Relaxed surfaces of VPO4 (Cmcm)

Miller indices refer to the conventional cell with roughly a = 5.2 Å, b = 7.8 Å, c = 6.3 Å. A slab's termination, or an adsorbate's site, needn't be the most stable one. Unless it was free, the lattice is the bulk crystal's, which may come from another functional.

A (010) slab (64 O, 16 P and 16 V atoms), relaxed in r2SCAN:
96
Lattice="6.2558 0 0 0 10.511 0 0 0 30.178" pbc="T T F"
O 4.552 1.248 7.438
O 4.552 4.008 7.438
O 4.831 6.503 7.438
O 4.831 9.263 7.438
P 4.692 0 8.301
P 4.692 5.255 8.301
V 5.171 2.628 8.588
V 4.212 7.883 8.588
O 0.842 2.628 8.832
O 2.286 7.883 8.832
O 5.883 0.318 9.246
O 5.883 4.937 9.246
O 3.5 5.574 9.246
O 3.5 10.193 9.246
O 3.333 2.628 9.456
O 6.051 7.883 9.455
P 1.899 2.628 9.919
P 1.229 7.883 9.918
O 1.677 1.345 10.821
O 1.677 3.91 10.821
O 1.451 6.601 10.82
O 1.451 9.166 10.82
V 0.012 0.023 11.135
V 0.012 5.232 11.135
V 3.116 5.279 11.135
V 3.116 10.488 11.135
O 4.735 1.352 11.461
O 4.735 3.903 11.461
O 4.648 6.608 11.461
O 4.648 9.159 11.461
P 4.723 2.628 12.366
P 4.661 7.883 12.366
O 2.824 0.006 13.046
O 2.824 5.25 13.046
O 0.303 5.261 13.046
O 0.303 10.505 13.046
O 3.446 2.628 13.183
O 5.988 2.628 13.203
O 3.396 7.883 13.203
O 5.938 7.883 13.183
P 1.564 0 13.892
P 1.564 5.255 13.892
O 1.574 1.272 14.805
O 1.574 3.984 14.805
O 1.554 6.527 14.805
O 1.554 9.239 14.805
V 0.014 2.628 15.099
V 3.142 2.628 15.079
V 3.114 7.883 15.099
V 6.242 7.883 15.079
O 4.702 1.272 15.373
O 4.702 3.984 15.373
O 4.682 6.527 15.373
O 4.682 9.239 15.373
P 4.692 0 16.286
P 4.692 5.256 16.286
O 0.318 2.628 16.995
O 2.86 2.628 16.975
O 0.268 7.883 16.975
O 2.81 7.883 16.995
O 5.952 0.006 17.132
O 5.952 5.25 17.132
O 3.431 5.261 17.132
O 3.431 10.505 17.132
P 1.595 2.628 17.812
P 1.533 7.883 17.812
O 1.607 1.352 18.717
O 1.607 3.903 18.717
O 1.52 6.608 18.717
O 1.52 9.159 18.717
V 3.14 0.023 19.043
V 3.14 5.232 19.043
V 6.244 5.279 19.043
V 6.244 10.488 19.043
O 4.804 1.345 19.358
O 4.804 3.91 19.358
O 4.579 6.601 19.357
O 4.579 9.166 19.357
P 5.027 2.628 20.259
P 4.357 7.883 20.259
O 0.205 2.628 20.723
O 2.923 7.883 20.722
O 2.755 0.318 20.932
O 2.755 4.937 20.932
O 0.372 5.574 20.932
O 0.372 10.193 20.932
O 3.97 2.628 21.346
O 5.414 7.883 21.346
V 2.044 2.628 21.59
V 1.084 7.883 21.59
P 1.564 0 21.877
P 1.564 5.256 21.877
O 1.425 1.248 22.74
O 1.425 4.008 22.74
O 1.703 6.503 22.74
O 1.703 9.263 22.74

A (010) slab (32 O, 8 P and 8 V atoms, net moment 2 μB), relaxed in r2SCAN with the first 19 atoms held:
48
Lattice="5.2555 0 0 0 6.2558 0 0 0 29.2762" pbc="T T F"
O 1.352 4.692 11.717
O 3.904 4.692 11.717
P 2.628 4.692 12.619
O 0 0.295 13.352
O 0 2.833 13.352
O 2.628 3.422 13.454
O 2.628 5.961 13.454
P 0 1.564 14.187
O 1.276 1.564 15.089
O 3.98 1.564 15.089
V 2.628 0 15.355
V 2.628 3.128 15.355
O 1.276 4.692 15.621
O 3.98 4.692 15.621
P 0 4.692 16.523
O 2.628 0.295 17.257
O 2.628 2.833 17.257
O 0 3.422 17.358
O 0 5.961 17.358
O 1.415 1.521 7.335
O 3.84 1.521 7.335
V 2.628 0.013 7.686
V 2.628 2.67 7.671
O 1.28 4.692 7.75
O 3.975 4.692 7.75
P 0 4.693 8.66
O 2.628 2.806 9.526
O 0 3.434 9.528
O 0 5.95 9.532
O 2.628 0.245 9.595
P 2.628 1.531 10.386
O 1.343 1.571 11.257
O 3.912 1.571 11.257
V 0 3.146 11.447
V 0 6.243 11.446
P 2.628 1.561 18.101
O 1.321 1.538 18.956
O 3.935 1.538 18.956
V 0 6.213 19.239
V 0 3.18 19.28
O 1.291 4.804 19.467
O 3.964 4.804 19.467
P 2.628 4.688 20.464
O 2.628 3.267 20.863
O 0 0.358 21.026
O 0 2.821 21.225
O 2.628 5.871 21.337
P 0 1.543 22.028

A (011) slab (48 O, 12 P and 12 V atoms), relaxed in r2SCAN:
72
Lattice="5.2555 0 0 0 10.0058 0 0 0 28.8741" pbc="T T F"
O 2.628 1.502 7.024
O 2.628 6.682 7.405
O 1.373 8.883 7.355
O 3.883 8.883 7.355
P 2.628 8.173 7.86
V 0 9.851 8.238
P 2.628 1.816 8.454
V 2.628 5.184 8.565
O 2.628 3.354 8.748
O 1.333 1.241 9.198
O 3.923 1.241 9.198
O 2.628 8.225 9.406
O 0 3.683 9.742
O 1.264 5.827 9.799
O 3.992 5.827 9.799
O 0 8.644 9.768
P 0 5.072 10.335
V 0 1.942 10.625
V 2.628 7.045 10.851
P 0 8.864 11.254
O 0 0.325 11.646
O 0 5.168 11.836
O 1.263 8.175 11.878
O 3.993 8.175 11.878
O 1.348 2.716 12.103
O 3.908 2.716 12.103
O 2.628 5.674 12.211
O 2.628 0.565 12.254
P 2.628 2.024 12.674
V 0 3.846 13.243
V 2.628 8.921 13.243
P 2.628 5.791 13.724
O 2.628 2.201 14.192
O 2.628 7.234 14.2
O 1.353 5.072 14.275
O 3.903 5.072 14.275
O 1.275 9.709 14.598
O 3.981 9.709 14.598
O 0 2.574 14.681
O 0 7.547 14.673
P 0 8.99 15.149
V 2.628 0.93 15.63
V 0 5.86 15.63
P 0 2.752 16.199
O 0 4.211 16.619
O 0 9.107 16.662
O 1.28 2.06 16.77
O 3.975 2.06 16.77
O 1.365 6.606 16.995
O 3.891 6.606 16.995
O 2.628 9.614 17.037
O 2.628 4.45 17.227
P 2.628 5.918 17.619
V 0 7.736 18.022
V 2.628 2.834 18.248
P 2.628 9.709 18.538
O 2.628 1.093 19.131
O 2.628 6.137 19.105
O 1.364 8.955 19.074
O 3.891 8.955 19.074
O 0 6.557 19.468
O 1.295 3.535 19.675
O 3.961 3.535 19.675
O 0 1.421 20.125
V 0 9.597 20.308
P 0 2.96 20.419
V 2.628 4.931 20.635
P 0 6.608 21.013
O 1.255 5.899 21.518
O 4.001 5.899 21.518
O 0 8.099 21.468
O 0 3.274 21.849

A (111) slab (48 O, 12 P and 12 V atoms), relaxed in r2SCAN:
72
Lattice="8.1704 0 0 3.3805 8.7848 0 0 0 25.291" pbc="T T F"
O 4.154 2.804 7.204
O 5.858 7.014 7.326
V 5.816 2.569 8.078
O 5.214 0.627 8.228
O 7.072 3.977 8.172
O 2.524 4.378 8.243
O 4.306 8.774 8.364
P 3.408 3.187 8.494
P 5.254 7.531 8.548
O 2.693 1.969 9.121
O 8.574 5.79 9.056
V 10.458 6.039 9.19
O 4.32 6.385 9.245
V 0.743 1.587 9.329
O 6.968 1.562 9.45
P 7.822 4.515 9.413
P 5.991 0.323 9.494
O 4.614 3.533 9.451
O 10.207 7.872 9.594
O 6.231 7.922 9.704
O 8.79 3.441 9.901
O 6.84 4.807 10.602
V 4.792 5.148 10.724
O 5.107 0.445 10.76
V 3.06 0.647 10.794
O 2.727 5.308 11.031
O 1.041 0.835 11.155
O 3.308 2.335 11.757
O 4.993 6.682 11.866
O 7.457 2.371 12.03
O 9.139 6.814 11.964
P 10.098 5.689 12.322
P 8.402 1.256 12.434
O 5.132 3.93 12.374
O 6.792 8.302 12.507
V 7.217 4.189 12.573
V 8.845 8.562 12.711
O 9.27 4.449 12.777
O 7.549 0.037 12.91
P 4.28 2.71 12.851
P 5.965 7.062 12.962
O 5.225 1.596 13.254
O 6.923 5.938 13.32
O 2.899 6.07 13.419
O 1.204 1.631 13.527
O 3.47 3.131 14.129
O 5.165 7.443 14.253
V 1.451 3.32 14.49
O 7.575 3.521 14.524
V 3.1 7.603 14.561
O 9.222 7.944 14.682
O 3.891 0.525 15.383
O 9.831 4.829 15.58
O 5.855 4.879 15.69
O 8.067 0.433 15.833
O 5.713 2.405 15.834
P 6.691 3.643 15.79
P 8.24 8.237 15.872
V 3.769 2.379 15.955
O 3.571 6.366 16.04
V 5.604 6.712 16.094
O 1.818 1.998 16.163
O 7.488 6.962 16.229
P 2.638 5.22 16.736
P 1.103 0.779 16.79
O 3.586 3.977 16.92
O 5.368 8.374 17.041
O 7.468 3.339 17.056
O 8.99 8.774 17.112
V 6.866 1.397 17.206
O 10.204 5.738 17.958
O 8.528 1.162 18.08

A (001) slab (64 O, 16 P and 16 V atoms), relaxed in r2SCAN:
96
Lattice="7.809 0 0 0 10.511 0 0 0 27.0716" pbc="T T F"
O 1.154 1.932 7.337
O 5.058 5.947 7.338
O 6.043 0.049 7.519
O 2.139 7.83 7.519
V 0.072 0.38 7.659
V 3.976 7.499 7.66
P 0.967 2.614 8.748
O 4.227 3.911 8.696
O 0.322 3.968 8.696
P 4.872 5.265 8.748
O 4.424 9.041 8.693
O 0.52 9.349 8.693
P 1.242 7.941 8.809
P 5.146 10.45 8.808
O 4.15 1.054 8.88
O 0.246 6.825 8.88
O 7.774 1.481 9.256
O 3.869 6.399 9.256
O 2.118 2.592 9.712
O 6.023 5.288 9.712
O 2.065 8.051 10.078
O 5.97 10.34 10.078
V 3.945 2.586 10.209
V 0.04 5.293 10.209
V 3.912 7.887 10.545
V 0.008 10.504 10.545
O 5.798 2.589 10.679
O 1.894 5.291 10.679
O 1.892 0.04 10.758
O 5.796 7.84 10.758
O 3.635 1.324 11.939
P 6.63 2.629 11.945
O 7.535 3.894 11.881
O 3.631 3.985 11.881
P 2.726 5.25 11.945
O 7.539 6.555 11.939
P 2.752 0.048 12.014
O 7.512 1.332 12.036
O 3.607 6.548 12.036
P 6.657 7.831 12.014
O 7.569 9.101 12.023
O 3.665 9.29 12.023
O 5.794 2.664 13.217
O 1.889 5.215 13.217
O 1.919 0.025 13.282
O 5.824 7.855 13.282
V 3.898 2.664 13.472
V 7.802 5.216 13.472
V 3.911 7.919 13.599
V 0.007 10.471 13.599
O 1.985 2.599 13.789
O 5.89 5.28 13.789
O 2.015 7.92 13.855
O 5.92 10.471 13.855
O 4.202 1.292 15.036
O 0.24 3.845 15.049
O 4.144 4.034 15.049
O 0.297 6.587 15.036
O 0.27 1.3 15.132
P 1.152 2.576 15.058
P 5.057 5.304 15.058
O 4.174 6.58 15.132
P 1.179 7.885 15.126
P 5.083 10.506 15.126
O 0.274 9.15 15.19
O 4.178 9.241 15.19
O 2.013 2.584 16.313
O 5.917 5.295 16.313
O 5.915 0.035 16.393
O 2.011 7.844 16.393
V 3.897 2.631 16.526
V 7.801 5.248 16.526
V 7.769 0.038 16.862
V 3.864 7.842 16.862
O 5.744 2.795 16.994
O 1.839 5.084 16.994
O 1.786 0.032 17.359
O 5.691 7.847 17.36
O 3.94 1.143 17.816
O 0.035 6.736 17.816
O 7.563 1.569 18.191
O 3.659 6.31 18.191
P 2.937 0.009 18.323
P 6.567 2.685 18.263
P 2.663 5.194 18.263
P 6.842 7.87 18.323
O 3.385 3.785 18.379
O 7.289 4.094 18.379
O 3.582 9.167 18.375
O 7.487 9.223 18.375
V 3.833 2.244 19.412
V 7.737 5.636 19.412
O 5.67 2.575 19.553
O 1.766 5.304 19.553
O 2.751 0.692 19.734
O 6.655 7.188 19.734
